Relaxed point defects in Si2ON2 (Cmc21)

Each is one defect in a periodic cell, named by the atoms that it adds and removes. Nearby atoms may have rearranged, and its site needn't be the most stable one. Unless it was free, the lattice is the bulk crystal's, which may come from another functional.

One N vacancy (N31O16Si32, net moment 1 μB), relaxed in r2SCAN:
79
Lattice="8.8851 -5.5014 0 -8.8851 -5.5014 0 0 16.5043 -9.7122" pbc="T T T"
Si 2.814 9.074 -9.659
Si 2.877 14.609 -9.68
Si 1.543 6.33 -9.631
O -4.429 9.439 -9.477
O -0.004 12.188 -9.474
O -0.046 6.603 -9.437
O 4.4 9.335 -9.447
N -2.529 7.559 -8.986
N -1.909 10.301 -8.97
N 6.87 10.295 -8.992
N -2.541 13.033 -8.967
N -6.948 10.327 -8.876
N 1.933 10.359 -8.934
N 2.507 13.088 -8.945
N 2.388 7.594 -8.818
Si -1.65 4.611 -7.327
Si -5.998 7.424 -7.276
Si -2.866 7.402 -7.308
Si 5.955 7.383 -7.29
Si -1.558 10.163 -7.292
Si 1.575 10.228 -7.258
Si 1.459 4.573 -7.217
O -0.105 4.135 -7.122
Si 2.823 7.465 -7.12
O 4.387 7.008 -7.014
O -4.434 7.075 -7.032
O 0.014 9.856 -7.01
N -1.941 6.141 -6.583
N -2.609 3.411 -6.549
N 2.528 3.425 -6.51
N -6.965 6.233 -6.503
N 6.922 6.167 -6.54
N -2.468 8.903 -6.549
N 2.564 9.052 -6.488
Si 1.72 6.384 -5.083
Si -1.592 0.826 -4.866
Si 6.073 3.539 -4.871
Si -2.883 3.59 -4.859
Si -1.484 6.304 -4.929
O 0.107 6.647 -4.885
Si 1.546 0.876 -4.828
Si 2.912 3.581 -4.845
Si -5.997 3.662 -4.799
O -0.03 1.189 -4.609
O 4.498 3.816 -4.61
O -4.425 3.991 -4.532
N 2.069 4.907 -4.153
N -1.925 -0.695 -4.114
N 1.935 -0.618 -4.051
N 6.49 2.036 -4.122
N -6.379 2.131 -4.102
N -2.537 2.062 -4.12
N 2.461 2.111 -4.059
N -1.871 4.804 -4.149
Si -2.849 -3.607 -2.463
Si -7.259 -0.779 -2.473
Si 7.355 -0.834 -2.463
Si 2.86 -3.538 -2.429
Si -1.582 -0.836 -2.432
Si 1.564 -0.788 -2.379
Si -2.881 1.93 -2.44
Si 2.869 1.94 -2.394
O 0.052 -6.635 -2.264
O -4.433 -3.916 -2.236
O 4.433 -3.863 -2.166
O -0.009 -1.13 -2.151
N -1.925 -4.837 -1.689
N 1.949 -4.788 -1.673
N -2.516 -2.09 -1.696
N 6.421 -2.066 -1.694
N -1.967 0.675 -1.692
N -6.389 -2.048 -1.644
N 2.487 -2.038 -1.642
N 1.951 0.71 -1.595
Si -2.861 -7.422 -0.021
Si -1.569 -4.683 -0.009
Si 7.271 -4.7 -0.015
Si 1.571 -4.646 -0.001
Si -2.918 -1.965 -0.025

F in place of one O atom (FN32O15Si32, charge -3), loosely relaxed in r2SCAN:
80
Lattice="8.8851 -5.5014 0 -8.8851 -5.5014 0 0 -5.5014 -9.7122" pbc="T T T"
Si -2.809 -12.975 -9.705
Si 2.819 -13.008 -9.699
Si -7.58 -10.304 -9.67
Si 2.881 -7.422 -9.677
Si -2.83 -7.32 -9.681
O 4.411 -12.71 -9.465
O 0.015 -9.88 -9.519
O -4.4 -12.711 -9.448
N 2.323 -14.49 -8.957
N -1.963 -11.655 -8.967
N 1.947 -11.71 -8.957
N 7.015 -11.61 -8.986
N 2.512 -8.969 -8.961
N -2.458 -8.888 -8.976
N -2.363 -14.454 -8.95
N -6.926 -11.733 -8.929
Si 1.576 -11.853 -7.29
Si -1.6 -11.815 -7.299
Si -6.085 -9.157 -7.313
Si 2.876 -9.064 -7.285
Si 6.075 -9.124 -7.315
Si -2.869 -9.012 -7.316
Si -1.161 -6.309 -7.276
Si 1.166 -6.371 -7.231
O -4.464 -9.354 -7.135
O 4.468 -9.369 -7.067
O -0.014 -12.102 -7.049
N -2.411 -7.537 -6.587
N -2.486 -13.076 -6.548
N 2.448 -13.124 -6.54
N -6.976 -10.366 -6.515
N 2 -10.363 -6.53
N -1.994 -10.31 -6.545
N 7.013 -10.304 -6.529
N 2.384 -7.604 -6.548
O -0.016 -6.634 -5.957
Si -1.591 -10.18 -4.88
Si 1.592 -10.218 -4.867
Si -5.998 -7.476 -4.885
Si -2.809 -7.401 -4.93
Si 2.806 -7.447 -4.9
Si 5.993 -7.441 -4.886
Si -1.54 -4.676 -4.866
Si 1.551 -4.713 -4.858
O 0.004 -9.967 -4.66
O -4.418 -7.166 -4.72
O 4.405 -7.169 -4.693
O 0.01 -4.294 -4.497
N -2.01 -11.675 -4.115
N 2.003 -11.717 -4.104
N -6.368 -8.966 -4.099
N -2.434 -8.899 -4.119
N 2.445 -8.95 -4.09
N 6.39 -8.923 -4.1
N 2.011 -6.178 -4.063
N -2.035 -6.13 -4.076
Si -2.785 -9.077 -2.432
Si 2.795 -9.117 -2.406
Si -7.304 -6.376 -2.434
Si -1.612 -6.29 -2.438
Si 1.581 -6.329 -2.428
Si 7.313 -6.324 -2.442
Si 2.927 -3.6 -2.433
Si -2.909 -3.545 -2.43
O 0 -12.267 -2.294
O -0.017 -6.526 -2.254
O -4.375 -9.433 -2.226
O 4.395 -9.399 -2.206
N 1.866 -10.364 -1.671
N -1.814 -10.298 -1.716
N -6.347 -7.596 -1.67
N 2.443 -7.602 -1.662
N -2.517 -7.542 -1.691
N 6.345 -7.532 -1.681
N -1.987 -4.786 -1.669
N 2.01 -4.84 -1.66
F -0.304 -8.543 -0.52
Si -1.157 -10.058 -0.041
Si 1.6 -4.695 -0.001
Si -1.583 -4.646 -0.009

F in place of one O atom (FN32O15Si32, charge -2, atomic moments summing to 0.3 μB), loosely relaxed in r2SCAN:
80
Lattice="8.8851 -5.5014 0 -8.8851 -5.5014 0 0 -5.5014 -9.7122" pbc="T T T"
Si -1.074 -15.523 -9.696
Si -2.83 -12.965 -9.695
Si 2.819 -13.011 -9.701
Si -7.679 -10.275 -9.671
Si -1.577 -10.155 -9.708
Si 1.594 -10.203 -9.709
Si -2.849 -7.35 -9.695
Si 2.878 -7.436 -9.695
O 4.413 -12.696 -9.454
O 0.015 -9.874 -9.496
O -4.424 -12.666 -9.434
N 2.328 -14.496 -8.967
N 1.949 -11.712 -8.951
N 7 -11.637 -8.976
N 2.512 -8.968 -8.952
N -2.462 -8.895 -8.958
N -2.395 -14.445 -8.949
N -6.963 -11.744 -8.935
N -1.973 -11.653 -8.949
Si 1.568 -11.851 -7.285
Si -1.598 -11.81 -7.284
Si -6.082 -9.125 -7.33
Si 2.898 -9.102 -7.284
Si 6.064 -9.088 -7.318
Si -2.891 -9.046 -7.304
Si 1.549 -6.359 -7.279
Si -1.543 -6.294 -7.32
O -4.477 -9.376 -7.133
O 4.476 -9.398 -7.057
O -0.017 -12.095 -7.028
O -0.006 -6.725 -6.941
N -2.487 -13.07 -6.521
N 2.448 -13.121 -6.527
N -6.906 -10.377 -6.493
N 1.99 -10.356 -6.522
N -1.994 -10.304 -6.524
N 6.937 -10.32 -6.498
N 2.495 -7.609 -6.515
N -2.511 -7.545 -6.542
Si -1.585 -10.166 -4.856
Si 1.585 -10.207 -4.854
Si -6.027 -7.461 -4.864
Si -2.867 -7.415 -4.868
Si 6.027 -7.421 -4.851
Si 2.87 -7.46 -4.848
Si -1.574 -4.671 -4.845
Si 1.588 -4.707 -4.841
O 0.006 -9.877 -4.661
O -4.454 -7.125 -4.642
O 4.444 -7.129 -4.612
O 0.012 -4.376 -4.598
N -1.965 -11.665 -4.093
N 1.955 -11.716 -4.102
N -6.372 -8.965 -4.086
N 2.491 -8.964 -4.088
N -2.473 -8.91 -4.095
N 6.408 -8.918 -4.081
N -1.982 -6.164 -4.089
N 1.964 -6.212 -4.087
Si -2.798 -9.09 -2.395
Si 2.826 -9.131 -2.394
Si -7.315 -6.356 -2.418
Si -1.603 -6.304 -2.42
Si 1.578 -6.344 -2.419
Si 7.334 -6.297 -2.406
Si 2.918 -3.599 -2.414
Si -2.886 -3.541 -2.41
O 0.004 -12.28 -2.283
O -4.392 -9.43 -2.193
O 4.427 -9.391 -2.187
O -0.014 -6.548 -2.243
N 1.906 -10.362 -1.664
N -1.82 -10.285 -1.672
N -6.362 -7.595 -1.666
N 2.466 -7.601 -1.67
N -2.534 -7.535 -1.681
N 6.364 -7.529 -1.67
N -1.966 -4.79 -1.663
N 1.995 -4.845 -1.662
F -0.279 -8.5 -0.498

F in place of one O atom (FN32O15Si32, atomic moments summing to 0.5 μB), loosely relaxed in r2SCAN:
80
Lattice="8.8851 -5.5014 0 -8.8851 -5.5014 0 0 -5.5014 -9.7122" pbc="T T T"
Si 2.877 -7.521 -9.706
F -0.085 -15.372 -9.469
O 4.437 -12.528 -9.525
O -0.044 -9.849 -9.476
O -4.436 -12.756 -9.437
N -6.841 -11.716 -8.961
N -1.981 -11.678 -8.963
N 1.904 -11.692 -8.963
N 6.931 -11.689 -8.962
N -2.541 -8.926 -8.963
N -2.478 -14.437 -8.946
N 2.54 -14.379 -8.921
N 2.454 -8.984 -8.946
Si -1.599 -11.822 -7.292
Si 1.542 -11.822 -7.287
Si -2.884 -9.063 -7.281
Si 2.847 -9.083 -7.278
Si 6 -9.078 -7.283
Si -6.022 -9.033 -7.251
Si -1.567 -6.321 -7.293
Si 1.587 -6.295 -7.318
O 4.426 -9.409 -7.05
O 0.013 -6.63 -7.09
O -0.029 -12.149 -7.045
O -4.451 -9.371 -6.985
N -2.521 -13.063 -6.538
N 2.471 -13.039 -6.511
N -6.937 -10.301 -6.536
N -1.962 -10.312 -6.537
N 1.916 -10.317 -6.53
N 6.932 -10.317 -6.535
N -2.489 -7.558 -6.531
N 2.486 -7.557 -6.549
Si -1.59 -10.164 -4.864
Si 1.549 -10.167 -4.86
Si -2.881 -7.409 -4.863
Si 2.855 -7.401 -4.885
Si 6.004 -7.411 -4.865
Si -1.576 -4.664 -4.866
Si 1.567 -4.66 -4.868
Si -6.031 -7.399 -4.844
O -0.021 -9.837 -4.612
O -4.453 -7.082 -4.616
O 4.43 -7.092 -4.621
O -0.005 -4.341 -4.622
N -1.956 -11.673 -4.107
N 1.932 -11.665 -4.091
N -6.399 -8.92 -4.108
N -2.515 -8.923 -4.11
N 2.468 -8.907 -4.138
N 6.4 -8.916 -4.117
N -1.957 -6.17 -4.107
N 1.935 -6.167 -4.114
Si 2.869 -9.028 -2.489
Si -2.889 -9.074 -2.441
Si -7.298 -6.297 -2.404
Si -1.591 -6.322 -2.436
Si 1.554 -6.317 -2.444
Si 7.324 -6.316 -2.438
Si -2.855 -3.553 -2.45
Si 2.852 -3.58 -2.438
O 4.448 -9.317 -2.253
O 0.011 -12.109 -2.182
O -4.459 -9.412 -2.193
O -0.018 -6.641 -2.196
N -1.96 -10.312 -1.681
N 2.041 -10.301 -1.693
N -6.392 -7.577 -1.668
N -2.509 -7.569 -1.68
N 6.417 -7.563 -1.677
N 2.491 -7.543 -1.693
N -1.977 -4.816 -1.681
N 1.915 -4.81 -1.68
Si -6.208 -4.846 -0.079
Si -2.861 -7.444 -0.005
Si 2.861 -7.39 -0.016
Si -1.618 -4.668 -0.007
Si 1.523 -4.69 -0.009
Si 7.255 -4.688 -0.009
Si -2.885 -1.912 -0.017

F in place of one O atom (FN64O31Si64, charge +1), relaxed in r2SCAN:
160
Lattice="-8.8851 0 9.7122 8.8851 0 9.7122 -8.8851 11.0029 0" pbc="T T T"
N -6.389 7.563 0.758
Si -1.57 4.68 2.432
Si -6.013 7.416 2.432
Si -2.869 1.932 2.456
Si -7.308 10.168 2.452
O -8.885 9.851 2.648
O -4.441 7.097 2.673
N -1.934 0.685 3.185
N 1.934 0.685 3.185
N -2.498 3.439 3.189
N -6.943 6.182 3.183
N -6.381 8.932 3.186
Si -1.571 0.828 4.868
Si 1.571 0.828 4.868
Si -6.016 3.586 4.851
Si -2.871 3.584 4.865
Si -7.314 6.332 4.856
Si -1.57 6.332 4.856
Si -11.759 9.08 4.863
Si -6.011 9.081 4.864
O 0 1.155 5.106
O -4.444 3.904 5.106
O -8.885 6.66 5.105
O -4.441 9.41 5.106
N -6.387 2.072 5.607
N -2.503 2.069 5.612
N 2.502 2.069 5.612
N -6.945 4.821 5.61
N -1.942 4.823 5.612
N -6.383 7.57 5.611
N -2.498 7.571 5.609
N -10.827 10.32 5.612
N -6.944 10.32 5.613
Si -6.001 1.943 7.266
Si -2.865 1.922 7.288
Si 2.865 1.922 7.288
Si -7.316 4.679 7.28
Si -1.571 4.671 7.284
Si 1.57 4.672 7.285
Si -11.757 7.425 7.284
Si -6.013 7.425 7.284
Si -2.871 7.415 7.278
Si -10.456 10.172 7.288
Si -7.314 10.173 7.288
Si -1.575 10.161 7.277
O -4.442 1.596 7.534
O 4.442 1.596 7.534
O -8.885 4.339 7.535
O 0 4.345 7.532
O -4.441 7.098 7.532
O -8.885 9.845 7.53
N -6.932 0.687 8.034
N -1.94 0.682 8.04
N 1.941 0.682 8.04
N -6.388 3.434 8.041
N -2.501 3.433 8.04
N 2.501 3.433 8.04
N -10.827 6.185 8.038
N -6.943 6.185 8.038
N -1.942 6.182 8.039
N 1.942 6.182 8.039
N -11.389 8.934 8.04
N -6.381 8.935 8.04
N -2.495 8.928 8.04
Si -7.14 0.791 9.697
Si -1.57 0.825 9.714
Si 1.571 0.825 9.714
Si 7.138 0.79 9.697
Si -11.756 3.603 9.708
Si -6.014 3.604 9.708
Si -2.866 3.574 9.714
Si 2.866 3.575 9.714
Si -10.455 6.338 9.71
Si -7.315 6.338 9.71
Si -1.569 6.321 9.711
Si 1.569 6.321 9.711
Si -2.878 9.049 9.708
Si -14.892 9.05 9.708
Si -11.755 9.082 9.713
Si -6.015 9.082 9.713
F -8.885 1.112 9.925
O 0 1.152 9.962
O -4.444 3.89 9.963
O 4.444 3.89 9.963
O -8.885 6.661 9.961
O 0 6.655 9.959
O -13.333 9.411 9.959
O -4.437 9.411 9.959
N -6.415 2.086 10.483
N -2.502 2.064 10.466
N 2.503 2.064 10.466
N 6.414 2.085 10.483
N -10.825 4.825 10.468
N -6.945 4.825 10.468
N -1.942 4.815 10.467
N 1.942 4.815 10.467
N -11.389 7.57 10.465
N -6.381 7.57 10.465
N -2.496 7.562 10.471
N -15.83 10.309 10.472
N -10.829 10.319 10.469
N -6.941 10.319 10.469
N -1.941 10.309 10.472
Si -2.869 1.922 12.139
Si 2.869 1.922 12.139
Si -7.315 4.68 12.144
Si -1.571 4.671 12.14
Si 1.571 4.671 12.14
Si -11.755 7.426 12.14
Si -6.016 7.426 12.14
Si -2.872 7.415 12.144
Si -10.458 10.175 12.141
Si -7.313 10.175 12.141
Si -6.016 1.932 12.167
Si -1.578 10.168 12.164
O -4.448 1.595 12.374
O 4.448 1.595 12.375
O -8.885 4.338 12.378
O 0 4.344 12.386
O -4.444 7.097 12.386
O -8.885 9.853 12.388
N -1.944 0.683 12.897
N 1.944 0.683 12.897
N -6.386 3.439 12.901
N -2.502 3.432 12.892
N 2.503 3.433 12.893
N -10.824 6.187 12.894
N -6.946 6.187 12.894
N -1.941 6.182 12.896
N -11.386 8.935 12.895
N -6.384 8.935 12.895
N -2.504 8.932 12.898
Si -1.571 0.829 14.566
Si 1.571 0.829 14.566
Si -6.014 3.584 14.577
Si -2.869 3.586 14.563
Si -7.315 6.332 14.568
Si -1.57 6.332 14.568
Si -11.757 9.079 14.566
Si -6.013 9.079 14.566
O 0 1.153 14.823
O -4.441 3.904 14.818
O -8.885 6.659 14.817
O -4.444 9.41 14.818
N -2.498 2.072 15.319
N -6.943 4.823 15.324
N -1.94 4.821 15.322
N -6.387 7.572 15.321
N -2.502 7.569 15.323
N -10.826 10.32 15.326
N -6.945 10.32 15.326
Si -2.885 1.943 16.979
Si -1.569 4.679 16.993
Si -6.014 7.415 16.991
Si -7.311 10.162 16.989
O -4.444 7.099 17.245
O -8.885 9.883 17.266
N -1.954 0.687 17.746
N -2.497 3.434 17.753
N -6.39 8.929 17.752

F in place of one O atom (FN64O31Si64, charge -1), loosely relaxed in r2SCAN:
160
Lattice="-8.8851 0 9.7122 8.8851 0 9.7122 -8.8851 11.0029 0" pbc="T T T"
N -6.394 7.592 0.748
N -2.311 2.07 0.769
Si -2.807 1.917 2.399
Si -1.572 4.687 2.432
Si -6.019 7.437 2.417
Si -7.324 10.18 2.415
O -4.446 7.109 2.667
O -8.884 9.836 2.714
N -1.917 0.683 3.199
N 1.92 0.68 3.2
N -2.482 3.434 3.185
N -6.941 6.186 3.172
N -6.382 8.943 3.178
Si -7.308 6.336 4.846
Si -11.751 9.09 4.847
Si -6.017 9.088 4.85
Si -1.57 0.833 4.87
Si 1.571 0.831 4.871
Si -6.011 3.579 4.86
Si -2.865 3.577 4.853
Si -1.574 6.334 4.863
O 0.001 1.166 5.14
O -4.437 3.904 5.095
O -8.884 6.655 5.085
O -4.443 9.41 5.097
N -6.396 2.077 5.619
N -2.517 2.066 5.619
N 2.518 2.065 5.619
N -6.924 4.834 5.602
N -1.942 4.82 5.616
N -6.388 7.579 5.607
N -2.493 7.581 5.616
N -10.828 10.324 5.618
N -6.942 10.322 5.619
Si -6.08 1.912 7.314
Si -2.918 1.924 7.288
Si 2.918 1.923 7.288
Si -7.306 4.695 7.275
Si -1.578 4.671 7.292
Si 1.578 4.669 7.292
Si -11.761 7.439 7.279
Si -6.008 7.438 7.281
Si -2.863 7.443 7.293
Si -10.463 10.189 7.291
Si -7.307 10.187 7.292
Si -1.557 10.182 7.285
O -4.491 1.585 7.541
O 4.491 1.583 7.54
O 0 4.338 7.542
O -8.887 4.45 7.457
O -4.436 7.111 7.522
O -8.885 9.879 7.545
N -7.053 0.692 8.041
N -1.967 0.695 8.041
N 1.968 0.693 8.042
N -6.407 3.445 8.034
N -2.539 3.443 8.039
N 2.539 3.441 8.039
N -10.845 6.201 8.039
N -6.924 6.199 8.04
N -1.938 6.191 8.037
N 1.94 6.189 8.038
N -11.392 8.948 8.041
N -6.376 8.947 8.042
N -2.509 8.957 8.037
F -8.911 2.412 9.161
Si -1.577 0.841 9.71
Si 1.579 0.839 9.711
Si -7.667 0.878 9.702
Si 7.681 0.901 9.694
Si -11.669 3.548 9.721
Si -6.104 3.546 9.721
Si -2.922 3.577 9.714
Si 2.922 3.576 9.715
Si -10.458 6.349 9.708
Si -7.311 6.348 9.708
Si -1.582 6.338 9.714
Si 1.583 6.335 9.714
Si -14.929 9.133 9.72
Si -11.772 9.095 9.715
Si -5.995 9.095 9.716
Si -2.836 9.142 9.72
O 0.001 1.159 9.941
O -8.884 6.693 9.936
O -4.509 3.816 9.979
O 4.506 3.819 9.979
O 0.001 6.612 9.969
O -13.34 9.425 9.965
O -4.427 9.428 9.965
N -6.579 2.068 10.481
N -2.5 2.078 10.465
N 2.502 2.076 10.466
N -10.817 4.847 10.472
N -6.954 4.845 10.472
N -1.999 4.831 10.463
N 1.996 4.827 10.463
N -11.388 7.586 10.468
N -6.379 7.585 10.467
N -2.487 7.597 10.459
N -15.874 10.349 10.461
N -10.832 10.332 10.465
N -6.937 10.331 10.465
N -1.887 10.359 10.456
Si -6.079 1.916 12.111
Si -2.904 1.928 12.13
Si 2.904 1.927 12.131
Si -7.314 4.686 12.144
Si -1.586 4.674 12.128
Si 1.584 4.672 12.129
Si -11.758 7.435 12.14
Si -6.01 7.434 12.14
Si -2.864 7.441 12.128
Si -10.465 10.191 12.139
Si -7.306 10.19 12.139
Si -1.559 10.184 12.122
O -4.487 1.613 12.319
O 4.486 1.612 12.323
O -0.001 4.353 12.342
O -8.886 4.377 12.403
O -4.437 7.111 12.379
O -8.885 9.889 12.387
N -1.979 0.69 12.895
N 1.98 0.688 12.896
N -6.404 3.432 12.897
N -2.511 3.434 12.893
N 2.509 3.432 12.894
N -10.837 6.195 12.902
N -6.931 6.194 12.902
N -1.943 6.19 12.883
N -11.38 8.943 12.896
N -6.391 8.942 12.896
N -2.501 8.948 12.887
Si -1.58 0.837 14.565
Si 1.58 0.835 14.565
Si -6.02 3.576 14.565
Si -2.875 3.581 14.571
Si -7.309 6.333 14.575
Si -1.576 6.338 14.557
Si -11.753 9.09 14.57
Si -6.015 9.089 14.57
O 0 1.152 14.771
O -4.448 3.904 14.807
O -8.884 6.656 14.813
O -4.44 9.411 14.809
N -2.489 2.079 15.33
N -6.943 4.819 15.328
N -1.962 4.836 15.313
N -6.39 7.58 15.328
N -2.495 7.581 15.318
N -10.833 10.332 15.322
N -6.936 10.33 15.323
Si -2.806 1.913 17.024
Si -1.582 4.696 16.987
Si -6.021 7.441 17.005
Si -7.328 10.179 16.998
O -4.447 7.111 17.233
O -8.885 9.76 17.196
N -1.83 0.695 17.75
N -2.484 3.448 17.744
N -6.375 8.955 17.75

P in place of one Si atom (N32O16PSi31, charge -1), loosely relaxed in r2SCAN:
80
Lattice="8.8851 -5.5014 0 -8.8851 -5.5014 0 0 -5.5014 -9.7122" pbc="T T T"
Si 7.267 -10.272 -9.685
Si -2.885 -7.486 -9.703
Si 2.91 -7.361 -9.661
O -4.352 -12.664 -9.506
O 0.018 -9.814 -9.486
O -0.004 -15.742 -9.363
O 4.435 -12.682 -9.419
N 2.287 -14.337 -9.016
N -1.882 -11.714 -8.962
N 1.958 -11.622 -8.96
N -2.491 -8.984 -8.96
N 2.569 -8.942 -8.959
N -2.427 -14.465 -8.939
N -6.802 -11.7 -8.903
N 6.857 -11.741 -8.92
Si -6.133 -9.106 -7.369
Si 1.588 -6.325 -7.364
Si -1.565 -11.839 -7.282
Si 1.594 -11.796 -7.285
Si -2.934 -9.115 -7.302
Si 6.045 -9.106 -7.274
Si 2.892 -9.049 -7.28
Si -1.564 -6.387 -7.269
O -4.527 -9.395 -7.186
O 0.014 -12.089 -7.022
O 4.471 -9.389 -7.029
O 0.001 -6.7 -7.044
N -2.445 -13.105 -6.519
N 2.472 -13.072 -6.539
N -2.021 -10.354 -6.519
N 6.942 -10.366 -6.519
N -7 -10.308 -6.531
N 1.988 -10.31 -6.51
N -2.518 -7.621 -6.522
N 2.489 -7.568 -6.505
Si -1.577 -10.192 -4.862
Si -2.884 -7.452 -4.853
Si -6.043 -7.398 -4.856
Si 2.883 -7.395 -4.872
Si 6.035 -7.445 -4.854
Si -1.568 -4.705 -4.853
Si 1.574 -4.65 -4.866
Si 1.589 -10.148 -4.843
O -0.004 -9.841 -4.659
O -4.452 -7.109 -4.621
O 4.47 -7.095 -4.623
O -0.007 -4.365 -4.575
N -1.922 -11.708 -4.094
N -2.5 -8.96 -4.094
N 6.385 -8.963 -4.1
N -6.411 -8.897 -4.093
N 2.51 -8.894 -4.105
N -1.947 -6.215 -4.101
N 1.999 -6.136 -4.106
N 1.964 -11.636 -4.045
Si -2.856 -9.096 -2.42
Si 2.885 -9.031 -2.442
Si 7.319 -6.363 -2.417
Si -1.53 -6.35 -2.438
Si 1.628 -6.26 -2.445
Si -2.873 -3.617 -2.428
Si 2.874 -3.498 -2.419
Si -7.311 -6.245 -2.331
O 0.003 -12.158 -2.157
O -4.436 -9.368 -2.192
O 4.437 -9.447 -2.185
O 0.055 -6.596 -2.233
N -1.967 -10.363 -1.654
N 1.815 -10.15 -1.683
N -2.407 -7.611 -1.673
N 6.378 -7.605 -1.668
N -6.343 -7.496 -1.655
N 2.605 -7.478 -1.708
N -1.939 -4.85 -1.674
N 1.962 -4.757 -1.675
P 0.994 -9.24 -0.403
Si -2.799 -7.461 -0.005
Si 2.861 -7.358 -0.004
Si -1.542 -4.696 -0.003
Si 1.605 -4.612 0

P in place of one Si atom (N64O32PSi63, charge +1), relaxed in r2SCAN:
160
Lattice="-8.8851 0 9.7122 8.8851 0 9.7122 -8.8851 11.0029 0" pbc="T T T"
N -6.411 7.596 0.757
Si -2.85 1.917 2.427
Si -1.574 4.672 2.432
Si -6.019 7.424 2.427
Si -7.321 10.177 2.443
O -8.884 9.833 2.628
O -4.448 7.101 2.66
N -1.929 0.673 3.183
N 1.925 0.681 3.184
N -2.496 3.426 3.185
N -6.946 6.186 3.18
N -6.38 8.946 3.171
Si -1.573 0.821 4.861
Si 1.567 0.828 4.87
Si -6.018 3.578 4.859
Si -2.871 3.572 4.858
Si -7.316 6.332 4.854
Si -1.575 6.322 4.858
Si -11.755 9.074 4.859
Si -6.01 9.083 4.855
O -0.002 1.157 5.108
O -4.445 3.888 5.109
O -8.887 6.653 5.102
O -4.44 9.409 5.096
N -6.399 2.066 5.632
N -2.507 2.058 5.612
N 2.505 2.066 5.607
N -6.943 4.82 5.609
N -1.946 4.811 5.612
N -6.385 7.572 5.605
N -2.503 7.564 5.609
N -10.822 10.312 5.609
N -6.943 10.319 5.608
Si -5.999 1.939 7.29
Si -2.868 1.912 7.287
Si 2.878 1.919 7.285
Si -7.323 4.682 7.277
Si -1.575 4.667 7.286
Si 1.571 4.667 7.285
Si -11.754 7.421 7.284
Si -6.014 7.424 7.281
Si -2.871 7.417 7.281
Si -10.453 10.167 7.283
Si -7.31 10.17 7.286
Si -1.578 10.169 7.28
O -4.446 1.575 7.548
O 4.451 1.587 7.531
O -8.887 4.343 7.531
O -0.002 4.339 7.533
O -4.443 7.095 7.528
O -8.881 9.843 7.53
N -1.938 0.675 8.037
N 1.95 0.678 8.037
N -6.397 3.432 8.036
N -2.514 3.428 8.038
N 2.509 3.432 8.037
N -10.827 6.181 8.038
N -6.941 6.182 8.039
N -1.945 6.178 8.038
N 1.939 6.183 8.04
N -11.385 8.931 8.039
N -6.382 8.931 8.04
N -2.498 8.93 8.036
N -6.929 0.676 8.12
P -7.284 0.802 9.711
Si -1.56 0.82 9.709
Si 1.581 0.825 9.711
Si 7.323 0.807 9.7
Si -11.734 3.574 9.71
Si -6.035 3.579 9.698
Si -2.875 3.56 9.714
Si 2.882 3.574 9.712
Si -10.456 6.326 9.712
Si -7.314 6.329 9.712
Si -1.581 6.321 9.712
Si 1.566 6.327 9.713
Si -14.876 9.073 9.699
Si -11.744 9.076 9.714
Si -6.01 9.076 9.715
Si -2.869 9.072 9.709
O -8.797 1.088 9.927
O 0.009 1.148 9.954
O -4.464 3.82 9.983
O 4.461 3.869 9.965
O -0.007 6.637 9.962
O -8.884 6.651 9.959
O -13.322 9.418 9.969
O -4.437 9.406 9.96
N -6.448 2.013 10.435
N -15.817 10.377 10.442
N -2.485 2.058 10.464
N 2.502 2.067 10.468
N 6.46 2.069 10.471
N -10.822 4.817 10.469
N -6.951 4.804 10.465
N -1.967 4.814 10.466
N 1.965 4.825 10.469
N -11.387 7.564 10.465
N -6.382 7.564 10.469
N -2.501 7.566 10.467
N -10.817 10.314 10.465
N -6.935 10.318 10.469
N -1.929 10.316 10.46
Si -6.026 1.905 12.149
Si -2.868 1.913 12.13
Si 2.881 1.921 12.138
Si -7.319 4.675 12.143
Si -1.578 4.665 12.137
Si 1.573 4.671 12.139
Si -11.755 7.42 12.139
Si -6.015 7.423 12.145
Si -2.871 7.416 12.14
Si -10.455 10.168 12.14
Si -7.308 10.174 12.142
Si -1.579 10.165 12.14
O -4.455 1.579 12.324
O 4.459 1.594 12.359
O -8.886 4.34 12.389
O -0.002 4.344 12.37
O -4.444 7.098 12.39
O -8.881 9.857 12.393
N -1.954 0.673 12.896
N 1.959 0.678 12.902
N -6.388 3.42 12.877
N -2.506 3.421 12.889
N 2.501 3.428 12.899
N -10.832 6.179 12.896
N -6.942 6.179 12.897
N -1.945 6.175 12.893
N -11.381 8.928 12.894
N -6.389 8.932 12.905
N -2.499 8.929 12.895
Si -1.575 0.823 14.566
Si 1.571 0.829 14.568
Si -6.015 3.576 14.562
Si -2.87 3.574 14.563
Si -7.316 6.326 14.571
Si -1.575 6.324 14.566
Si -11.754 9.073 14.566
Si -6.011 9.082 14.576
O 0 1.145 14.814
O -4.444 3.899 14.801
O -8.887 6.649 14.816
O -4.441 9.407 14.821
N -2.5 2.064 15.32
N -6.943 4.812 15.32
N -1.944 4.813 15.319
N -6.391 7.572 15.326
N -2.503 7.563 15.322
N -10.824 10.314 15.322
N -6.929 10.335 15.351
Si -2.866 1.923 16.993
Si -1.574 4.673 16.992
Si -6.013 7.412 16.994
Si -7.32 10.151 17.005
O -4.444 7.099 17.248
O -8.885 9.863 17.266
N -1.919 0.687 17.747
N -2.494 3.429 17.748
N -6.379 8.934 17.753
